Relaxed surfaces of GePbO4 (I41/a)

Miller indices refer to the conventional cell with roughly a = 5.0 Å, c = 11.0 Å. A slab's termination, or an adsorbate's site, needn't be the most stable one. Unless it was free, the lattice is the bulk crystal's, which may come from another functional.

A (001) slab with H added as an adsorbate (4 Ge, 1 H, 16 O and 4 Pb atoms), relaxed in r2SCAN with the first 8 atoms held:
25
Lattice="4.9141 0 0 0 4.9141 0 0 0 24.6362" pbc="T T F"
O 3.457 2.482 5.866
O 1.462 4.887 5.866
Ge 2.459 3.684 6.731
Pb 0.002 1.227 6.89
O 1.255 2.777 7.692
O 3.662 4.593 7.692
O 1.16 0.362 8.78
O 3.755 2.095 8.781
Ge 2.459 1.228 9.634
Pb 0.001 3.684 9.669
O 1.588 2.475 10.559
O 3.32 4.887 10.556
O 4.055 2.513 11.584
O 0.847 4.839 11.597
Ge 4.902 1.218 12.444
Pb 2.458 3.68 12.485
O 3.631 0.402 13.383
O 1.249 2.049 13.382
O 3.61 2.924 14.494
O 1.267 4.437 14.531
Pb 2.424 1.235 15.227
Ge 0.046 3.55 15.428
O 0.707 2.208 16.347
O 4.169 4.806 16.476
H 4.749 0.682 16.618

A (001) slab with H added as an adsorbate (4 Ge, 1 H, 16 O and 4 Pb atoms, net moment 1 μB), relaxed in r2SCAN with the first 8 atoms held:
25
Lattice="4.9141 0 0 0 4.9141 0 0 0 24.6362" pbc="T T F"
O 3.457 2.482 5.866
O 1.462 4.887 5.866
Ge 2.459 3.684 6.731
Pb 0.002 1.227 6.89
O 1.255 2.777 7.692
O 3.662 4.593 7.692
O 1.16 0.362 8.78
O 3.755 2.095 8.781
Ge 2.469 1.213 9.635
Pb 0.003 3.677 9.672
O 1.531 2.407 10.579
O 3.373 4.909 10.556
O 3.956 2.492 11.568
O 0.878 4.75 11.627
Ge 4.775 1.124 12.316
Pb 2.356 3.476 12.628
O 3.549 0.286 13.306
O 0.986 1.957 13.432
H 4.639 4.848 14.259
O 3.11 2.828 14.695
O 0.401 4.521 14.954
Pb 1.709 1.349 15.763
Ge 4.09 3.636 15.953
O 0.077 2.446 16.835
O 3.048 4.744 16.79

A (001) slab with H added as an adsorbate (4 Ge, 1 H, 16 O and 4 Pb atoms), relaxed in r2SCAN with the first 8 atoms held:
25
Lattice="4.9141 0 0 0 4.9141 0 0 0 24.6362" pbc="T T F"
O 3.457 2.482 5.866
O 1.462 4.887 5.866
Ge 2.459 3.684 6.731
Pb 0.002 1.227 6.89
O 1.255 2.777 7.692
O 3.662 4.593 7.692
O 1.16 0.362 8.78
O 3.755 2.095 8.781
Ge 2.456 1.229 9.634
Pb 4.913 3.687 9.669
O 1.592 2.482 10.556
O 3.323 4.893 10.558
O 4.063 2.527 11.599
O 0.857 4.855 11.581
Ge 0.008 1.231 12.445
Pb 2.454 3.688 12.484
O 3.67 0.394 13.387
O 1.283 2.047 13.377
O 3.648 2.923 14.52
O 1.307 4.441 14.478
Pb 2.477 1.222 15.225
Ge 4.863 3.824 15.408
O 4.209 0.256 16.324
O 0.731 2.58 16.476
H 0.156 1.786 16.612

A (001) slab (4 Ge, 16 O and 4 Pb atoms), relaxed in r2SCAN with the first 8 atoms held:
24
Lattice="4.9141 0 0 0 4.9141 0 0 0 24.6362" pbc="T T F"
O 3.457 2.482 5.866
O 1.462 4.887 5.866
Ge 2.459 3.684 6.731
Pb 0.002 1.227 6.89
O 1.255 2.777 7.692
O 3.662 4.593 7.692
O 1.16 0.362 8.78
O 3.755 2.095 8.781
Ge 2.457 1.229 9.634
Pb 0 3.685 9.677
O 1.604 2.499 10.54
O 3.312 4.873 10.54
O 4.062 2.498 11.598
O 0.855 4.873 11.598
Ge 0.003 1.229 12.506
Pb 2.46 3.687 12.461
O 3.618 0.362 13.357
O 1.301 2.098 13.357
O 3.716 2.777 14.451
O 1.203 4.597 14.451
Pb 2.459 1.231 15.248
Ge 0.003 3.687 15.415
O 1.001 2.483 16.275
O 3.916 4.889 16.276
